Relaxed surfaces of BaGaBO3F2 (P63/m)

Miller indices refer to the conventional cell with roughly a = 4.9 Å, c = 9.6 Å. A slab's termination, or an adsorbate's site, needn't be the most stable one. Unless it was free, the lattice is the bulk crystal's, which may come from another functional.

A (0001) slab (4 B, 4 Ba, 8 F, 4 Ga and 12 O atoms), relaxed in r2SCAN with the first 16 atoms held:
32
Lattice="4.8942 0 0 -2.4471 4.2385 0 0 0 33.0011" pbc="T T F"
Ga 2.447 1.413 12.689
O 0.6 1.591 12.689
B 0 2.826 12.689
O -1.369 2.924 12.689
O 0.77 3.962 12.689
F 2.447 1.413 14.646
Ba 0 0 15.084
F 0 2.826 15.522
O 1.677 0.276 17.479
O 3.816 1.315 17.479
B 2.447 1.413 17.479
O 1.848 2.648 17.479
Ga 0 2.826 17.479
F 0 2.826 19.435
Ba 0 0 19.874
F 2.447 1.413 20.312
O 1.741 0.237 7.875
B 2.447 1.413 7.855
O 3.818 1.389 7.875
O 1.782 2.612 7.875
Ga 0 2.826 8.06
F 0 2.826 9.972
Ba 0 0 10.287
F 2.447 1.413 10.73
Ga 2.447 1.413 22.269
O 0.595 1.587 22.267
B 0 2.826 22.286
O -1.37 2.93 22.267
O 0.776 3.96 22.267
F 2.447 1.413 24.214
Ba 0 0 24.583
F 0 2.826 25.094

A (0001) slab (8 B, 8 Ba, 16 F, 8 Ga and 24 O atoms), relaxed in r2SCAN:
64
Lattice="4.8942 0 0 0 8.4769 0 0 0 34.9576" pbc="T T F"
F 2.422 0.927 8.141
Ba 4.869 8.427 8.189
F 4.769 5.944 8.367
O 0.624 1.601 10.114
O 3.52 2.862 10.124
B 4.881 2.836 10.194
Ga 2.443 1.417 10.253
O 0.725 3.962 10.325
Ga 4.892 5.635 10.277
O 1.096 7.176 10.329
O 3.235 8.213 10.329
B 2.465 7.059 10.4
O 3.068 5.855 10.491
F 2.385 1.456 12.186
F 0.09 5.666 12.288
Ba 2.444 4.249 12.658
Ba 4.892 8.453 12.733
F 4.869 2.789 13.119
F 2.462 7.12 13.146
O 1.667 0.278 15.107
O 3.807 1.31 15.089
B 2.438 1.414 15.094
O 1.841 2.649 15.077
Ga 4.888 2.823 15.072
O 4.132 4.515 15.073
O 1.377 5.558 15.081
B 0.007 5.651 15.08
O 4.298 6.886 15.093
Ga 2.45 7.069 15.102
F 4.891 2.823 17.034
F 2.45 7.065 17.053
Ba 4.893 0.005 17.491
Ba 2.448 4.233 17.466
F 2.45 1.415 17.924
F 4.892 5.651 17.905
Ga 2.453 1.416 19.886
O 0.606 1.59 19.88
B 0.009 2.824 19.864
O 3.534 2.928 19.868
O 0.78 3.96 19.851
Ga 4.891 5.647 19.855
O 3.043 5.83 19.864
B 2.44 7.064 19.878
O 1.07 7.157 19.876
O 3.209 8.201 19.884
F 2.472 1.45 21.839
F 4.879 5.595 21.812
Ba 2.449 4.263 22.225
Ba 0.003 8.467 22.3
F 2.357 7.049 22.67
F 0.062 2.782 22.772
O 4.274 6.861 24.467
O 1.722 0.276 24.633
O 4.106 4.503 24.629
O 1.351 5.539 24.628
B 4.876 5.656 24.558
Ga 0.004 2.821 24.705
Ga 2.449 7.08 24.68
B 2.461 1.403 24.763
O 3.821 1.377 24.834
O 1.823 2.638 24.843
F 2.572 6.772 26.591
F 0.025 3.312 26.816
Ba 2.472 4.288 26.768

A (10-12) slab (8 B, 8 Ba, 16 F, 8 Ga and 24 O atoms), relaxed in r2SCAN:
64
Lattice="4.8942 0 0 0 12.7911 0 0 0 28.9734" pbc="T T F"
F 1.701 1.945 8.122
F 2.346 11.801 8.113
O 0.637 8.311 8.697
Ga 2.362 0.552 9.022
O 3.572 7.032 9.061
B 0.059 7.227 9.181
F 2.563 4.367 9.252
Ba 2.726 9.496 9.432
O 4.065 0.97 9.495
Ba 0.105 3.558 9.716
O 0.693 6.206 9.934
Ga 2.503 6.113 10.193
B 4.788 0.155 10.346
O 1.258 0.331 10.459
F 4.889 9.36 11.144
O 4.131 11.986 11.056
F 2.452 7.673 11.478
O 3.27 5.153 11.617
F 4.757 2.101 12.11
O 1.104 4.436 12.298
Ga 0.006 10.853 12.307
B 2.47 4.429 12.457
O 1.845 10.786 12.51
Ba 0.026 7.167 12.811
Ba 2.438 0.727 13.028
O 3.03 3.625 13.418
B 2.452 9.953 13.414
Ga 4.883 3.519 13.478
O 3.82 9.907 13.492
F 4.884 12.354 13.638
F 2.407 6.552 14.237
O 1.694 9.179 14.265
O 0.753 2.358 14.709
F 0.04 4.986 14.737
F 2.458 11.974 15.336
O 3.521 1.631 15.481
Ga 2.459 8.019 15.495
B 4.889 1.585 15.56
O 4.312 7.912 15.556
Ba 0.009 10.811 15.945
Ba 2.421 4.371 16.162
O 0.602 0.752 16.464
B 4.872 7.108 16.517
Ga 2.441 0.684 16.666
O 1.343 7.101 16.676
F 2.585 9.436 16.863
O 4.071 6.384 17.356
F 4.889 3.864 17.496
F 2.452 2.178 17.829
O 3.21 12.343 17.918
O 1.19 11.206 18.515
B 2.554 11.382 18.627
Ga 4.838 5.425 18.781
O 1.754 5.331 19.039
Ba 2.342 7.98 19.257
Ba 4.615 2.042 19.542
O 3.276 10.567 19.478
F 4.778 7.171 19.721
B 2.388 4.31 19.792
O 3.77 4.506 19.912
Ga 0.085 10.986 19.951
O 1.81 3.226 20.276
F 0.746 9.592 20.851
F 0.101 12.527 20.86

A (10-10) slab (6 B, 6 Ba, 12 F, 6 Ga and 18 O atoms), relaxed in r2SCAN:
48
Lattice="4.8942 0 0 0 9.5788 0 0 0 28.5154" pbc="T T F"
F 2.001 2.952 7.688
Ba 0.26 5.005 8.135
O 2.809 5.913 8.55
Ga 2.52 2.257 9.27
O 1.013 7.245 9.276
F 2.447 0.49 9.373
O 4.247 2.799 9.436
B 2.34 6.842 9.406
O 3.024 7.305 10.532
B 0.031 2.698 10.633
O 1.411 2.812 10.624
F 0.021 5.317 10.791
Ga 4.852 7.392 10.753
F 4.865 9.28 10.957
O 4.226 2.527 11.793
Ba 2.434 0.048 12.117
Ba 2.485 4.953 12.224
O 0.754 7.259 12.459
Ga 0.025 2.513 13.513
O 3.511 7.324 13.493
F 4.883 0.571 13.588
F 0.025 4.467 13.558
B 4.881 7.292 13.591
O 1.875 2.505 13.676
O 0.572 7.295 14.84
B 2.46 2.502 14.924
F 2.458 5.36 14.928
O 3.83 2.534 15.023
Ga 2.422 7.302 15.002
F 2.422 9.256 14.958
O 1.693 2.47 16.056
Ba 4.856 0.163 16.291
Ba 0.013 4.837 16.398
O 3.116 7.316 16.722
F 2.476 4.49 17.559
F 2.426 0.528 17.725
Ga 2.49 2.602 17.762
B 2.416 7.488 17.883
O 1.036 7.602 17.892
O 4.317 2.516 17.983
B 0.107 2.053 19.11
F 0.001 5.28 19.143
O 3.094 7.588 19.08
O 1.434 2.455 19.239
Ga 4.822 7.047 19.246
O 4.533 1.123 19.965
Ba 2.187 0.216 20.381
F 0.447 7.742 20.827

A (11-24) slab (14 B, 14 Ba, 28 F, 14 Ga and 42 O atoms), relaxed in r2SCAN with the first 46 atoms held:
112
Lattice="8.4769 0 0 0 13.6955 0 0 0 28.8659" pbc="T T F"
O 4.515 12.423 12.183
O 6.886 12.301 12.302
F 7.064 1.294 12.408
F 1.413 8.142 12.408
Ba 4.238 1.601 12.721
B 2.826 5.025 12.721
Ga 5.651 5.025 12.721
Ba 4.238 8.449 12.721
Ga 2.826 11.872 12.721
B 5.651 11.872 12.721
F 1.413 1.907 13.035
F 7.064 8.755 13.035
O 1.591 4.596 13.141
O 3.962 4.475 13.26
O 7.162 4.254 13.475
O 5.553 10.894 13.679
O 0.276 10.674 13.895
O 2.648 10.552 14.014
F 5.651 6.393 14.12
F 2.826 13.241 14.12
Ga 1.413 3.276 14.433
B 7.064 3.276 14.433
Ba 0 6.7 14.433
B 1.413 10.123 14.433
Ga 7.064 10.123 14.433
Ba 0 13.547 14.433
F 5.651 0.158 14.746
F 2.826 7.006 14.746
O 5.829 2.847 14.852
O 8.201 2.726 14.971
O 2.924 2.505 15.187
O 1.315 9.145 15.391
O 4.515 8.925 15.606
O 6.886 8.803 15.725
F 1.413 4.644 15.831
F 7.064 11.492 15.831
B 2.826 1.527 16.144
Ga 5.651 1.527 16.144
Ba 4.238 4.951 16.144
Ga 2.826 8.374 16.144
B 5.651 8.374 16.144
Ba 4.238 11.798 16.144
F 7.064 5.257 16.458
F 1.413 12.105 16.458
O 1.591 1.098 16.564
O 3.962 0.977 16.683
F 5.532 7.004 7.902
F 3.029 13.653 7.956
O 3.68 9.454 8.635
F 6.296 9.986 8.599
F 1.565 2.556 8.847
Ga 5.452 8.427 9.033
Ga 2.859 1.353 9.094
O 4.321 2.391 9.059
O 6.646 2.76 9.198
Ba 4.503 11.881 9.246
Ba 4.405 5.041 9.329
B 5.623 1.964 9.432
B 3.078 8.545 9.454
F 1.742 5.402 9.592
O 1.753 8.313 9.728
F 7.101 12.149 9.753
O 5.629 0.718 10.104
O 4.026 7.74 10.099
O 6.907 8.045 10.219
O 0.295 0.538 10.531
O 2.658 0.445 10.679
Ba 8.404 3.355 10.839
Ga 1.518 6.83 10.85
B 7.046 6.896 10.952
Ba 0.057 10.107 10.97
Ga 7.083 13.645 10.961
B 1.409 13.672 11.05
O 8.256 6.334 11.275
F 2.944 10.53 11.282
F 5.477 3.608 11.422
O 5.904 6.241 11.379
O 2.933 6.01 11.79
O 1.33 12.61 11.927
O 7.147 0.789 16.939
O 5.544 7.389 17.076
F 3 9.791 17.444
O 2.573 7.158 17.487
F 5.533 2.869 17.584
O 0.221 7.065 17.591
B 7.068 13.422 17.815
Ba 8.42 3.292 17.896
B 1.431 6.503 17.914
Ga 1.394 13.45 17.905
Ga 6.959 6.569 18.016
Ba 0.073 10.044 18.026
O 5.819 12.954 18.187
O 8.182 12.861 18.335
O 1.57 5.354 18.647
O 4.451 5.66 18.767
O 2.848 12.681 18.761
F 1.375 1.25 19.113
O 6.724 5.087 19.138
F 6.735 7.997 19.274
B 5.399 4.854 19.412
B 2.854 11.435 19.434
Ba 4.072 8.358 19.537
Ba 3.974 1.518 19.62
O 1.831 10.639 19.668
Ga 3.025 4.972 19.833
O 4.156 11.008 19.807
Ga 5.618 12.046 19.772
F 6.912 10.843 20.019
O 4.797 3.945 20.231
F 2.181 3.413 20.267
F 5.448 13.442 20.91
F 2.944 6.395 20.964
